Relaxed structures: P3121 GaPO4(0001) on R-3m Sr3P2O8(0001)

4 cells of GaPO4(0001) on 3 of Sr3P2O8(0001), with [2-1-10] along [10-10]; the film is strained by −4.1% and −4.1% in the plane and +2.9% along its normal. The learned potential PET-MAD placed the film on the substrate, for up to three pairs of terminations. DFT then relaxed up to 6 Å on each side of the interface, with the rest of the substrate held and the rest of the film rigid, and the same atoms of each slab alone.

The interface (24 Ga, 168 O, 42 P and 27 Sr atoms), relaxed in r2SCAN+rVV10:
261
Lattice="0 9.2895 0 -8.0449 -4.6447 0 0 0 56" pbc="T T F"
Sr -5.362 -0.001 7.34
Sr -8.043 4.644 7.34
Sr -2.68 4.644 7.34
O -6.611 -2.363 7.712
O -2.692 0.104 7.703
O -6.789 2.265 7.714
O -3.929 2.281 7.712
O -1.425 2.265 7.714
O -5.374 4.748 7.703
O -0.011 4.748 7.703
O -4.107 6.91 7.714
O -1.247 6.926 7.712
P -2.682 1.547 8.246
P -5.364 6.192 8.246
P -0.001 6.192 8.246
O -5.365 -0.006 9.648
O -2.683 4.639 9.648
O -0.002 9.284 9.648
Sr -8.043 -1.543 9.653
Sr -2.68 -1.542 9.653
Sr -5.361 3.102 9.653
O -2.684 1.536 9.788
O -5.366 6.18 9.788
O -0.003 6.18 9.788
P -5.364 -0.001 11.181
P -0.001 -0.001 11.181
P -2.682 4.644 11.181
O -8.043 -3.187 11.687
O -6.628 -0.726 11.691
O -4.103 -0.731 11.691
O -1.265 -0.727 11.691
O -5.362 1.458 11.687
O -6.785 3.913 11.691
O -3.946 3.918 11.691
O -1.422 3.913 11.691
O -2.68 6.102 11.687
Sr -5.363 -3.096 12.214
Sr -2.682 1.548 12.214
Sr 0 6.193 12.214
Sr -2.682 -1.548 13.767
Sr -5.363 3.096 13.767
Sr 0 3.097 13.767
O -6.787 -3.918 14.306
O -5.363 -1.452 14.306
O -6.621 0.726 14.306
O -4.105 0.726 14.306
O -1.258 0.726 14.306
O -2.682 3.192 14.306
O -3.94 5.371 14.306
O -1.424 5.371 14.306
O 0 7.837 14.306
P -5.363 0 14.832
P 0 0 14.832
P -2.682 4.645 14.832
O -2.682 -1.548 16.2
O -5.363 3.096 16.2
O 0 3.097 16.2
Sr -5.363 -3.096 16.281
Sr -2.682 1.548 16.281
Sr 0 6.193 16.281
O -5.363 0 16.361
O 0 0 16.361
O -2.682 4.645 16.361
P -2.682 -1.548 17.729
P -5.363 3.096 17.729
P 0 3.097 17.729
O -6.787 -2.275 18.255
O -3.94 -2.274 18.255
O -2.682 -0.096 18.255
O -6.621 2.37 18.255
O -4.105 2.37 18.255
O -1.258 2.37 18.255
O -5.363 4.549 18.255
O 0 4.549 18.255
O -1.424 7.015 18.255
Sr -5.363 0 18.795
Sr 0 0 18.795
Sr -2.682 4.645 18.795
Sr -5.363 -3.096 20.348
Sr -2.682 1.548 20.348
Sr 0 6.193 20.348
O -6.786 -0.81 20.806
O -3.976 -0.806 20.819
O -1.474 -0.779 20.879
O -6.576 3.802 20.851
O -4.051 3.809 20.943
O -1.274 3.866 20.852
O -2.705 6.305 20.857
O -5.298 1.62 20.963
O -0.057 1.697 20.983
P -2.735 -1.529 21.399
P -0.001 3.184 21.435
P -5.328 3.087 21.452
O -0.188 6.435 22.722
O -5.727 -3.027 22.781
Sr -8.02 4.575 22.752
O -2.831 -1.535 22.915
O -8.011 -1.22 22.939
Sr -5.384 -0.278 22.941
Sr -2.506 4.796 22.864
O -5.375 3.144 22.971
O -1.857 1.547 23.512
P 0 6.315 24.236
P -5.527 -3.188 24.289
O -6.772 0.906 24.618
O -4.269 5.279 24.578
O -3.983 0.833 24.667
P -2.512 1.123 24.8
O -7.824 3.093 24.791
O -6.76 5.297 24.847
O -1.234 5.63 24.856
O -5.47 -1.84 25.005
Sr -5.209 2.934 25.404
O -1.736 -0.062 25.505
Sr -7.828 -0.881 25.91
O -2.405 2.24 25.941
Ga -7.993 4.564 26.089
Sr -3.133 6.837 26.262
O -7.725 -3.071 27.115
O -3.769 4.591 27.079
O -3.893 -0.139 27.343
O -7.945 0.976 27.433
O -7.448 3.434 27.417
Ga -2.876 1.375 27.577
P -8.005 2.224 28.243
O -4.655 -2.252 28.318
O -4.105 2.49 28.316
P -4.087 4.059 28.444
P -0.312 1.743 28.513
O -1.439 0.674 28.563
O -1.11 3.067 28.577
O -1.448 7.185 28.628
P -4.485 -0.803 28.651
O -5.489 4.408 28.938
O -5.808 -0.118 29.005
O -7.375 -2.878 29.646
O -7.229 2.225 29.573
O -3.126 4.541 29.558
O -3.501 -0.425 29.782
Ga -5.821 5.631 30.218
Ga -1.911 8.068 30.206
Ga -5.988 1.141 30.327
Ga -1.803 3.58 30.303
O -4.557 2.08 30.944
O -0.363 4.449 30.923
O -4.599 -2.593 30.988
O -0.55 -0.285 30.953
O -2.272 2.475 31.694
O -2.281 7.083 31.723
O -6.309 4.795 31.783
O -6.225 0.2 31.894
P -7.585 -0.415 32.209
P -3.637 1.893 32.152
P -7.665 4.212 32.161
P -3.641 6.535 32.163
O -7.405 -1.893 32.557
O -3.382 0.429 32.557
O -7.405 2.751 32.557
O -3.382 5.074 32.557
O -4.267 -2.069 33.385
O -0.244 0.253 33.385
O -4.267 2.576 33.385
O -0.244 4.898 33.385
Ga -8.021 -2.73 34.063
Ga -3.999 -0.407 34.063
Ga -8.021 1.915 34.063
Ga -3.999 4.238 34.063
O -5.553 0.256 34.721
O -1.53 2.579 34.721
O -5.553 4.901 34.721
O -1.53 7.223 34.721
O -7.054 -2.666 35.615
O -3.032 -0.343 35.615
O -7.054 1.979 35.615
O -3.032 4.301 35.615
P -5.846 1.101 35.962
P -1.824 3.423 35.962
P -5.846 5.746 35.962
P -1.824 8.068 35.962
O -4.689 -2.615 36.347
O -0.666 -0.292 36.347
O -4.689 2.03 36.347
O -0.666 4.352 36.347
O -6.106 0.188 37.166
O -2.083 2.51 37.166
O -6.106 4.833 37.166
O -2.083 7.155 37.166
Ga -7.676 -0.409 37.851
Ga -3.654 1.913 37.851
Ga -7.676 4.236 37.851
Ga -3.654 6.558 37.851
O -7.478 -2.088 38.505
O -3.456 0.234 38.505
O -7.478 2.557 38.505
O -3.456 4.879 38.505
O -4.2 -1.921 39.394
O -0.178 0.402 39.394
O -4.2 2.724 39.394
O -0.178 5.046 39.394
P -4.044 -0.437 39.748
P -0.022 1.885 39.748
P -4.044 4.208 39.748
P -0.022 6.53 39.748
O -5.432 0.1 40.124
O -1.409 2.422 40.124
O -5.432 4.744 40.124
O -1.409 7.067 40.124
O -7.138 -2.528 40.945
O -3.116 -0.205 40.945
O -7.138 2.117 40.945
O -3.116 4.439 40.945
Ga -5.837 1.055 41.63
Ga -1.814 3.377 41.63
Ga -5.837 5.699 41.63
Ga -1.814 8.022 41.63
O -4.487 -2.576 42.289
O -0.465 -0.254 42.289
O -4.487 2.068 42.289
O -0.465 4.391 42.289
O -6.26 0.179 43.18
O -2.237 2.502 43.18
O -6.26 4.824 43.18
O -2.237 7.146 43.18
P -7.627 -0.423 43.528
P -3.604 1.899 43.528
P -7.627 4.221 43.528
P -3.604 6.544 43.528
O -3.398 0.44 43.895
O -7.421 2.762 43.895
O -7.413 -1.84 44.086
O -3.39 5.127 44.086
O -4.317 -1.943 44.604
O -0.294 5.024 44.604
O -0.229 0.305 44.724
O -4.251 2.627 44.724
Ga -3.997 -0.386 45.44
Ga -8.02 1.936 45.44
Ga -0.047 1.867 45.584
Ga -4.07 4.189 45.584
O -5.489 0.487 46.066
O -1.467 7.454 46.066
O -1.496 2.865 46.219
O -5.519 5.188 46.219
O -2.797 0.108 46.728
O -6.819 2.431 46.728
O -4.339 -1.937 47.009
O -0.317 5.03 47.009
P -1.534 -0.683 47.133
P -5.557 1.639 47.133
O -6.804 -2.206 47.181
O -2.782 4.761 47.181
P -5.441 -2.996 47.277
O -0.366 0.236 47.301
O -4.389 2.558 47.301
P -1.418 3.971 47.277
Ga -7.125 -0.488 48.099
Ga -3.102 6.479 48.099
O -5.91 0.781 48.482
O -1.888 7.748 48.482
O -0.901 3.503 48.664
O -4.923 5.825 48.664

The strained slab of P3121 GaPO4(0001) alone (24 Ga, 96 O and 24 P atoms), relaxed in r2SCAN+rVV10:
144
Lattice="0 9.2895 0 -8.0449 -4.6447 0 0 0 35.84" pbc="T T F"
O -4.53 4.331 7.079
O -7.314 -3.152 7.319
O -7.511 3.182 7.314
O -4.144 -0.452 7.395
Ga -6.378 4.546 7.433
O -7.929 0.708 7.567
Ga -3.019 0.744 8.223
P -7.995 1.995 8.253
O -1.252 0.556 8.444
O -3.931 2.303 8.402
P -0.204 1.717 8.53
P -4.156 3.82 8.492
O -4.874 -2.581 8.645
O -1.055 2.977 8.597
P -4.636 -1.11 8.726
O -1.396 7.019 8.753
O -5.524 4.171 9.221
O -5.834 -0.378 9.302
O -3.076 4.477 9.344
O -7.169 2.155 9.589
O -3.393 -0.564 9.662
O -7.441 -2.986 9.814
Ga -1.755 3.543 10.253
Ga -5.784 5.712 10.318
Ga -1.786 7.875 10.287
Ga -6.031 1.063 10.421
O -4.578 2.004 11.024
O -0.398 4.436 11.026
O -4.519 -2.581 11.108
O -0.56 -0.323 11.061
O -2.314 2.504 11.701
O -6.304 4.816 11.872
O -2.228 7.08 11.882
O -6.245 0.193 12.017
P -3.642 1.887 12.233
P -7.603 -0.427 12.307
P -7.652 4.212 12.256
P -3.594 6.535 12.297
O -7.393 -1.897 12.66
O -3.37 0.425 12.66
O -7.393 2.748 12.66
O -3.37 5.07 12.66
O -4.255 -2.073 13.488
O -0.232 0.25 13.488
O -4.255 2.572 13.488
O -0.232 4.894 13.488
Ga -8.009 -2.733 14.166
Ga -3.987 -0.411 14.166
Ga -8.009 1.911 14.166
Ga -3.987 4.234 14.166
O -5.54 0.253 14.824
O -1.518 2.575 14.824
O -5.54 4.897 14.824
O -1.518 7.22 14.824
O -7.042 -2.669 15.718
O -3.02 -0.347 15.718
O -7.042 1.975 15.718
O -3.02 4.298 15.718
P -5.834 1.097 16.065
P -1.812 3.42 16.065
P -5.834 5.742 16.065
P -1.812 8.064 16.065
O -4.676 -2.618 16.45
O -0.654 -0.296 16.45
O -4.676 2.026 16.45
O -0.654 4.349 16.45
O -6.093 0.184 17.269
O -2.071 2.507 17.269
O -6.093 4.829 17.269
O -2.071 7.151 17.269
Ga -7.664 -0.413 17.953
Ga -3.641 1.91 17.953
Ga -7.664 4.232 17.953
Ga -3.641 6.554 17.953
O -7.466 -2.092 18.607
O -3.444 0.231 18.607
O -7.466 2.553 18.607
O -3.444 4.875 18.607
O -4.188 -1.925 19.497
O -0.165 0.398 19.497
O -4.188 2.72 19.497
O -0.165 5.043 19.497
P -4.032 -0.441 19.851
P -0.01 1.882 19.851
P -4.032 4.204 19.851
P -0.01 6.526 19.851
O -5.419 0.096 20.227
O -1.397 2.418 20.227
O -5.419 4.74 20.227
O -1.397 7.063 20.227
O -7.126 -2.531 21.048
O -3.104 -0.209 21.048
O -7.126 2.113 21.048
O -3.104 4.436 21.048
Ga -5.825 1.051 21.733
Ga -1.802 3.373 21.733
Ga -5.825 5.696 21.733
Ga -1.802 8.018 21.733
O -4.475 -2.58 22.392
O -0.452 -0.258 22.392
O -4.475 2.065 22.392
O -0.452 4.387 22.392
O -6.247 0.176 23.283
O -2.225 2.498 23.283
O -6.247 4.82 23.283
O -2.225 7.143 23.283
P -7.614 -0.427 23.631
P -3.592 1.895 23.631
P -7.614 4.218 23.631
P -3.592 6.54 23.631
O -3.386 0.436 23.998
O -7.409 2.758 23.998
O -7.401 -1.844 24.189
O -3.378 5.123 24.189
O -4.305 -1.947 24.707
O -0.282 5.02 24.707
O -0.217 0.301 24.827
O -4.239 2.623 24.827
Ga -3.985 -0.39 25.543
Ga -8.007 1.933 25.543
Ga -0.035 1.863 25.686
Ga -4.058 4.186 25.686
O -5.477 0.483 26.168
O -1.455 7.45 26.168
O -1.484 2.862 26.321
O -5.506 5.184 26.321
O -2.785 0.105 26.831
O -6.807 2.427 26.831
O -4.327 -1.941 27.112
O -0.305 5.026 27.112
P -1.522 -0.687 27.236
P -5.545 1.635 27.236
O -6.792 -2.21 27.284
O -2.77 4.757 27.284
P -5.429 -3 27.38
O -0.354 0.232 27.404
O -4.377 2.554 27.404
P -1.406 3.967 27.38
Ga -7.112 -0.492 28.202
Ga -3.09 6.475 28.202
O -5.898 0.777 28.585
O -1.875 7.744 28.585
O -0.889 3.499 28.767
O -4.911 5.821 28.767
